Relaxed surfaces of WMg5C4 (Pmmn)

Miller indices refer to the conventional cell with roughly a = 7.3 Å, b = 7.2 Å, c = 5.2 Å. A slab's termination, or an adsorbate's site, needn't be the most stable one. Unless it was free, the lattice is the bulk crystal's, which may come from another functional.

A (011) slab (24 C, 30 Mg and 6 W atoms), relaxed in r2SCAN:
60
Lattice="7.3446 0 0 0 8.8243 0 0 0 27.0126" pbc="T T F"
Mg 1.836 8.206 7.535
C 1.836 6.03 7.69
Mg 0.292 2.016 8.25
Mg 3.38 2.016 8.25
Mg 3.878 6.537 8.163
Mg 7.139 6.537 8.163
C 3.772 8.712 8.319
C 7.245 8.712 8.319
W 5.508 0.492 9.129
C 5.508 2.447 9.086
C 1.836 3.117 9.358
W 1.836 5.155 9.389
Mg 4.084 3.578 10.336
Mg 6.933 3.578 10.336
C 0.121 5.76 10.264
C 3.552 5.76 10.264
Mg 0.393 8 10.423
Mg 3.28 8 10.423
C 5.508 8.672 11.027
Mg 5.508 6.447 11.144
Mg 1.836 2.361 11.551
C 1.836 0.147 11.789
Mg 4.084 0.832 12.414
Mg 6.933 0.832 12.414
Mg 0.398 5.255 12.437
Mg 3.275 5.255 12.437
C 3.805 3.058 12.497
C 7.212 3.058 12.497
C 5.508 5.673 13.273
W 5.508 3.697 13.358
C 1.836 6.346 13.739
W 1.836 8.323 13.654
C 0.133 0.137 14.516
C 3.54 0.137 14.516
Mg 0.412 2.363 14.599
Mg 3.261 2.363 14.599
Mg 4.07 6.764 14.576
Mg 6.947 6.764 14.576
C 5.508 3.048 15.224
Mg 5.508 0.834 15.461
Mg 1.836 5.573 15.869
C 1.836 3.348 15.986
Mg 4.065 4.019 16.589
Mg 6.952 4.019 16.589
C 3.793 6.259 16.749
C 7.224 6.259 16.749
Mg 0.412 8.442 16.676
Mg 3.261 8.442 16.676
W 5.508 6.864 17.623
C 5.508 0.078 17.655
C 1.836 0.748 17.927
W 1.836 2.703 17.883
C 0.099 3.307 18.693
C 3.573 3.307 18.693
Mg 3.965 1.18 18.763
Mg 7.052 1.18 18.763
Mg 0.206 5.483 18.849
Mg 3.466 5.483 18.849
C 5.508 5.99 19.322
Mg 5.508 3.814 19.477

A (201) slab (32 C, 40 Mg and 8 W atoms), relaxed in r2SCAN:
80
Lattice="7.0479 0 0 0 12.9122 0 0 0 25.9903" pbc="T T F"
Mg 3.554 3.158 7.491
Mg 7.018 3.158 7.491
Mg 1.762 0.158 7.684
W 5.286 0.194 7.653
Mg 3.547 9.995 7.951
Mg 7.025 9.995 7.951
C 5.286 2.045 8.333
C 1.762 8.703 8.254
C 3.696 12.229 8.295
C 6.876 12.229 8.295
C 1.762 2.278 8.485
Mg 0.069 7.213 8.451
Mg 3.455 7.213 8.451
C 5.286 8.662 8.576
C 0.123 5.031 8.758
C 3.401 5.031 8.758
W 1.762 4.15 9.362
Mg 5.286 4.131 9.442
Mg 0.046 1.301 9.578
Mg 3.478 1.301 9.578
Mg 3.576 11.565 10.388
Mg 6.996 11.565 10.388
Mg 1.762 8.76 10.495
W 5.286 8.701 10.591
Mg 3.566 5.68 10.993
Mg 7.006 5.68 10.993
C 3.658 7.848 11.304
C 6.914 7.848 11.304
C 1.762 4.282 11.36
C 5.286 10.563 11.382
C 1.762 10.879 11.538
C 0.118 0.737 11.698
C 3.406 0.737 11.698
C 5.286 4.316 11.671
Mg 0.05 2.971 11.939
Mg 3.474 2.971 11.939
W 1.762 12.726 12.316
Mg 5.286 12.608 12.383
Mg 0.047 9.837 12.55
Mg 3.477 9.837 12.55
Mg 3.571 7.253 13.44
Mg 7.001 7.253 13.44
Mg 1.762 4.481 13.607
W 5.286 4.363 13.674
Mg 3.574 1.207 14.051
Mg 6.998 1.207 14.051
C 3.642 3.44 14.292
C 6.93 3.44 14.292
C 1.762 12.774 14.319
C 5.286 6.21 14.452
C 1.762 6.527 14.608
C 5.286 12.807 14.63
C 0.134 9.241 14.686
C 3.39 9.241 14.686
Mg 0.042 11.41 14.998
Mg 3.482 11.41 14.998
W 1.762 8.388 15.4
Mg 5.286 8.329 15.495
Mg 0.052 5.525 15.602
Mg 3.472 5.525 15.602
Mg 3.57 2.876 16.412
Mg 7.002 2.876 16.412
Mg 1.762 0.047 16.548
W 5.286 0.028 16.628
C 3.647 12.059 17.232
C 6.925 12.059 17.232
C 1.762 8.427 17.415
C 5.286 1.899 17.505
Mg 3.593 9.877 17.539
Mg 6.979 9.877 17.539
C 1.762 2.133 17.657
C 0.172 4.861 17.695
C 3.352 4.861 17.695
C 5.286 8.387 17.736
Mg 0.023 7.095 18.039
Mg 3.501 7.095 18.039
W 1.762 3.984 18.337
Mg 5.286 4.019 18.307
Mg 0.03 1.019 18.499
Mg 3.494 1.019 18.499

A (101) slab (24 C, 30 Mg and 6 W atoms), relaxed in r2SCAN:
60
Lattice="7.0479 0 0 0 9.063 0 0 0 27.343" pbc="T T F"
C 5.286 7.526 7.431
Mg 3.791 6.175 7.832
Mg 6.781 6.175 7.832
Mg 3.569 2.12 8.114
Mg 7.003 2.12 8.114
C 0.109 4.301 8.694
C 3.415 4.301 8.694
C 5.286 1.383 9.198
W 5.286 8.354 9.155
C 1.762 1.641 9.353
Mg 1.762 8.432 9.418
W 1.762 3.69 9.541
Mg 5.286 3.633 9.655
C 3.654 7.787 10.152
C 6.918 7.787 10.152
Mg 3.557 5.647 10.622
Mg 7.015 5.647 10.622
Mg 3.55 1.07 10.671
Mg 7.022 1.07 10.671
C 1.762 4.455 11.391
C 5.286 4.603 11.692
Mg 0.047 3.422 12.377
Mg 3.477 3.422 12.377
Mg 3.585 7.958 12.351
Mg 6.987 7.958 12.351
C 0.114 1.26 12.886
C 3.41 1.26 12.886
Mg 1.762 5.405 13.445
W 5.286 5.335 13.561
C 5.286 7.341 13.675
C 1.762 7.674 13.668
W 1.762 0.617 13.782
Mg 5.286 0.547 13.898
C 3.638 4.692 14.457
C 6.933 4.692 14.457
Mg 3.571 2.53 14.966
Mg 7.001 2.53 14.966
Mg 0.061 7.057 14.992
Mg 3.463 7.057 14.992
C 1.762 1.349 15.651
C 5.286 1.497 15.952
Mg 0.033 0.304 16.721
Mg 3.491 0.304 16.721
Mg 0.026 4.882 16.672
Mg 3.498 4.882 16.672
C 0.13 7.228 17.191
C 3.394 7.228 17.191
Mg 1.762 2.319 17.688
W 5.286 2.262 17.802
Mg 5.286 6.583 17.925
C 5.286 4.311 17.99
C 1.762 4.569 18.145
W 1.762 6.661 18.188
C 3.633 1.651 18.649
C 6.939 1.651 18.649
Mg 0.045 3.832 19.229
Mg 3.479 3.832 19.229
Mg 0.267 8.84 19.511
Mg 3.257 8.84 19.511
C 1.762 7.489 19.912

A (021) slab (32 C, 40 Mg and 8 W atoms), relaxed in r2SCAN:
80
Lattice="7.3446 0 0 0 12.7458 0 0 0 25.0835" pbc="T T F"
Mg 0.271 0.856 7.446
Mg 3.401 0.856 7.446
W 1.836 4.234 7.567
Mg 0.297 7.158 7.688
Mg 3.375 7.158 7.688
Mg 1.836 10.812 7.743
C 5.508 1.56 8.106
C 1.836 2.336 8.088
C 5.508 7.945 8.08
C 0.218 5.046 8.208
C 3.454 5.046 8.208
C 3.766 11.642 8.265
C 7.251 11.642 8.265
C 1.836 8.629 8.379
Mg 5.508 5.856 8.739
Mg 4.093 9.511 8.744
Mg 6.924 9.511 8.744
W 5.508 12.486 8.817
Mg 4.087 3.025 8.886
Mg 6.929 3.025 8.886
Mg 0.423 5.293 10.386
Mg 3.249 5.293 10.386
W 1.836 8.612 10.395
Mg 0.396 11.642 10.447
Mg 3.276 11.642 10.447
Mg 1.836 2.306 10.455
C 5.508 12.473 10.819
C 5.508 5.97 11.01
C 0.153 9.492 11.022
C 3.519 9.492 11.022
C 3.803 3.245 11.105
C 7.213 3.245 11.105
C 1.836 6.792 11.175
C 1.836 0.295 11.401
W 5.508 4.126 11.711
Mg 5.508 10.415 11.654
Mg 4.081 1.127 11.76
Mg 6.936 1.127 11.76
Mg 4.075 7.459 11.818
Mg 6.942 7.459 11.818
Mg 0.409 3.297 13.324
Mg 3.264 3.297 13.324
Mg 0.402 9.711 13.265
Mg 3.27 9.711 13.265
W 1.836 0.298 13.373
Mg 1.836 6.755 13.43
C 5.508 4.129 13.682
C 5.508 10.378 13.909
C 0.131 1.179 13.978
C 3.541 1.179 13.978
C 3.826 7.678 14.062
C 7.191 7.678 14.062
C 1.836 11.2 14.073
C 1.836 4.697 14.265
Mg 5.508 2.119 14.629
Mg 4.069 5.528 14.637
Mg 6.948 5.528 14.637
W 5.508 8.558 14.689
Mg 4.096 11.877 14.698
Mg 6.921 11.877 14.698
Mg 0.415 1.399 16.197
Mg 3.257 1.399 16.197
W 1.836 4.685 16.267
Mg 0.421 7.659 16.339
Mg 3.252 7.659 16.339
Mg 1.836 11.315 16.345
C 5.508 8.541 16.705
C 0.093 5.528 16.819
C 3.579 5.528 16.819
C 3.89 12.124 16.875
C 7.127 12.124 16.875
C 5.508 2.088 16.996
C 1.836 2.864 16.978
C 1.836 9.225 17.004
Mg 5.508 6.358 17.341
Mg 3.969 10.012 17.395
Mg 7.048 10.012 17.395
W 5.508 0.191 17.517
Mg 3.944 3.568 17.637
Mg 7.073 3.568 17.637
